Relaxed structures: Pnma Sr2Ge(010) on R-3c Al2O3(0001)

1 cell of Sr2Ge(010) on 4 of Al2O3(0001), with [100] along [10-10]; the film is strained by +1.4% and −0.8% in the plane and +0.1% along its normal. The learned potential PET-MAD placed the film on the substrate, for up to three pairs of terminations. DFT then relaxed up to 6 Å on each side of the interface, with the rest of the substrate held and the rest of the film rigid, and the same atoms of each slab alone.

The interface (64 Al, 18 Ge, 96 O and 36 Sr atoms), relaxed in r2SCAN+rVV10:
214
Lattice="0 8.2256 0 -9.4981 0 0 0 0 51.84" pbc="T T F"
Al -4.748 2.742 6.521
Al 0.001 2.742 6.521
Al -7.123 6.855 6.521
Al -2.374 6.855 6.521
O -6.249 0.062 6.714
O -1.5 0.062 6.714
O -8.694 1.268 6.714
O -3.945 1.268 6.714
O -6.427 2.781 6.713
O -1.678 2.781 6.713
O -8.623 4.175 6.714
O -3.874 4.175 6.714
O -6.32 5.381 6.714
O -1.571 5.381 6.714
O -8.802 6.894 6.713
O -4.053 6.894 6.713
Al -7.123 1.37 7.596
Al -2.374 1.37 7.596
Al -4.749 5.483 7.596
Al 0 5.483 7.596
Al -4.749 0 7.86
Al 0 0 7.86
Al -7.123 4.112 7.86
Al -2.374 4.112 7.86
O -7.861 0.089 8.86
O -3.112 0.089 8.86
O -5.646 1.371 8.861
O -0.896 1.371 8.861
O -7.864 2.649 8.86
O -3.115 2.649 8.86
O -5.486 4.202 8.86
O -0.737 4.202 8.86
O -8.02 5.484 8.861
O -3.271 5.484 8.861
O -5.489 6.762 8.86
O -0.74 6.762 8.86
Al -4.749 2.741 9.735
Al 0 2.741 9.735
Al -7.123 6.854 9.735
Al -2.375 6.854 9.735
Al -7.124 1.371 10.192
Al -2.375 1.371 10.192
Al -4.749 5.484 10.192
Al 0 5.484 10.192
O -8.771 1.482 11.037
O -4.022 1.482 11.037
O -6.203 2.742 11.037
O -1.454 2.742 11.037
O -8.771 4.001 11.037
O -4.022 4.001 11.037
O -6.396 5.595 11.037
O -1.647 5.595 11.037
O -8.578 6.855 11.037
O -3.829 6.855 11.037
O -6.396 8.114 11.037
O -1.647 8.114 11.037
Al -4.749 0 11.876
Al 0 0 11.876
Al -7.124 4.113 11.876
Al -2.375 4.113 11.876
Al -4.749 2.742 12.358
Al 0 2.742 12.358
Al -7.124 6.855 12.358
Al -2.375 6.855 12.358
O -8.044 0 13.196
O -3.295 0 13.196
O -5.476 1.26 13.196
O -0.727 1.26 13.196
O -7.851 2.853 13.196
O -3.102 2.853 13.196
O -5.669 4.113 13.196
O -0.92 4.113 13.196
O -7.851 5.372 13.196
O -3.102 5.372 13.196
O -5.476 6.966 13.196
O -0.727 6.966 13.196
Al -7.124 1.371 14.034
Al -2.375 1.371 14.034
Al -4.749 5.484 14.034
Al 0 5.484 14.034
Al -4.749 0 14.517
Al 0 0 14.517
Al -7.124 4.113 14.517
Al -2.375 4.113 14.517
O -6.396 0.111 15.355
O -1.647 0.111 15.355
O -8.578 1.371 15.355
O -3.829 1.371 15.355
O -6.396 2.631 15.355
O -1.647 2.631 15.355
O -8.771 4.224 15.355
O -4.022 4.224 15.355
O -6.203 5.484 15.355
O -1.454 5.484 15.355
O -8.771 6.743 15.355
O -4.022 6.743 15.355
Al -4.749 2.742 16.193
Al 0 2.742 16.193
Al -7.124 6.855 16.193
Al -2.375 6.855 16.193
Al -7.124 1.371 16.676
Al -2.375 1.371 16.676
Al -4.749 5.484 16.676
Al 0 5.484 16.676
O -5.476 1.482 17.514
O -0.727 1.482 17.514
O -8.044 2.742 17.514
O -3.295 2.742 17.514
O -5.476 4.001 17.514
O -0.727 4.001 17.514
O -7.851 5.595 17.514
O -3.102 5.595 17.514
O -5.669 6.855 17.514
O -0.92 6.855 17.514
O -7.851 8.114 17.514
O -3.102 8.114 17.514
Al -0.017 0.028 18.388
Al -7.155 4.11 18.391
Al -2.34 4.111 18.382
Al -4.729 8.204 18.392
Al -4.743 2.745 18.712
Al -7.135 6.856 18.713
Al -0.009 2.732 18.877
Al -2.363 6.85 18.868
O -1.441 0.003 19.668
O -8.749 1.246 19.669
O -4.07 1.344 19.747
O -1.673 2.84 19.661
O -8.552 4.106 19.672
O -1.649 5.356 19.666
O -4.034 6.981 19.672
O -6.298 2.824 19.763
O -3.941 4.046 19.761
O -6.413 5.479 19.762
O -8.663 6.912 19.773
O -6.3 8.148 19.775
Al -7.199 1.363 20.746
Al -2.309 1.373 20.716
Al -4.709 5.513 20.741
Al -0.046 5.453 20.726
Al -2.317 4.127 21.045
Al -0.061 0.018 21.062
Al -7.194 4.082 21.064
Al -4.69 8.195 21.068
Al -4.771 2.746 21.272
Al -7.128 6.85 21.257
O -3.103 0.085 21.809
O -5.615 1.323 21.845
O -0.866 1.388 21.828
O -7.87 2.652 21.829
O -3.119 2.702 21.821
O -5.556 4.194 21.844
O -0.733 4.167 21.814
O -3.237 5.463 21.808
O -0.754 6.784 21.815
O -7.924 0.052 21.875
O -7.994 5.46 21.854
O -5.485 6.797 21.863
Al -9.483 2.741 22.616
Al -2.385 6.846 22.592
Sr -2.706 1.612 24.098
Sr -9.185 5.813 24.107
Sr -6.909 1.051 24.195
Sr -4.961 5.179 24.191
Ge -9.427 2.774 24.974
Ge -2.465 6.868 24.962
Ge -4.467 2.698 26.729
Ge -7.417 6.825 26.738
Sr -0.538 0.434 26.967
Sr -7.438 3.648 26.989
Sr -1.846 4.529 26.96
Sr -4.442 7.748 26.998
Sr -6.653 0.882 29.507
Sr -2.824 1.962 29.505
Ge -9.275 2.827 29.504
Sr -5.239 4.983 29.505
Sr -9.055 6.09 29.505
Ge -2.609 6.931 29.506
Sr -0.474 0.574 32.079
Ge -4.521 2.746 32.078
Sr -7.574 3.589 32.078
Sr -1.894 4.69 32.078
Ge -7.352 6.849 32.079
Sr -4.307 7.715 32.079
Ge -9.275 2.827 34.649
Sr -6.653 0.882 34.653
Sr -2.824 1.962 34.65
Sr -5.239 4.983 34.651
Sr -9.055 6.09 34.65
Ge -2.609 6.931 34.651
Sr -0.474 0.574 37.224
Ge -4.521 2.746 37.224
Sr -7.574 3.589 37.224
Sr -1.894 4.69 37.223
Ge -7.352 6.849 37.224
Sr -4.307 7.715 37.224
Sr -6.653 0.882 39.798
Sr -2.824 1.962 39.796
Ge -9.275 2.827 39.795
Sr -5.239 4.983 39.796
Sr -9.055 6.09 39.796
Ge -2.609 6.931 39.797
Sr -7.601 3.66 42.308
Sr -4.294 7.771 42.302
Sr -0.486 0.514 42.438
Sr -1.905 4.628 42.423
Ge -4.517 2.712 42.519
Ge -7.379 6.826 42.528
Sr -6.661 0.977 44.661
Ge -9.161 2.791 44.749
Sr -5.228 5.089 44.657
Ge -2.731 6.906 44.742
Sr -2.438 1.712 45.361
Sr -9.46 5.816 45.365

The strained slab of Pnma Sr2Ge(010) alone (18 Ge and 36 Sr atoms), relaxed in r2SCAN+rVV10:
54
Lattice="0 8.2256 0 -9.4981 0 0 0 0 34.56" pbc="T T F"
Sr -2.44 1.657 6.543
Sr -9.448 5.766 6.536
Ge -9.168 2.742 7.216
Ge -2.714 6.856 7.22
Sr -6.653 0.921 7.322
Sr -5.225 5.035 7.322
Ge -4.517 2.679 9.434
Ge -7.363 6.793 9.432
Sr -0.481 0.456 9.484
Sr -1.899 4.569 9.493
Sr -7.597 3.622 9.642
Sr -4.285 7.731 9.648
Sr -6.65 0.853 12.148
Sr -2.82 1.933 12.146
Ge -9.271 2.798 12.145
Sr -5.236 4.954 12.147
Sr -9.052 6.061 12.146
Ge -2.605 6.902 12.147
Sr -0.471 0.544 14.72
Ge -4.518 2.717 14.72
Sr -7.57 3.56 14.719
Sr -1.891 4.661 14.719
Ge -7.348 6.82 14.72
Sr -4.304 7.686 14.72
Sr -6.65 0.853 17.294
Sr -2.82 1.933 17.291
Ge -9.271 2.798 17.291
Sr -5.236 4.954 17.292
Sr -9.052 6.061 17.292
Ge -2.605 6.902 17.293
Sr -0.471 0.544 19.865
Ge -4.518 2.717 19.865
Sr -7.57 3.56 19.865
Sr -1.891 4.661 19.864
Ge -7.348 6.82 19.865
Sr -4.304 7.686 19.865
Sr -6.65 0.853 22.439
Sr -2.82 1.933 22.437
Ge -9.271 2.798 22.436
Sr -5.236 4.954 22.438
Sr -9.052 6.061 22.437
Ge -2.605 6.902 22.438
Sr -7.597 3.631 24.95
Sr -4.29 7.742 24.944
Sr -0.482 0.485 25.079
Sr -1.902 4.599 25.064
Ge -4.513 2.683 25.16
Ge -7.375 6.797 25.169
Sr -6.657 0.948 27.302
Sr -5.225 5.06 27.298
Ge -9.158 2.762 27.39
Ge -2.728 6.877 27.383
Sr -2.435 1.683 28.002
Sr -9.456 5.787 28.007
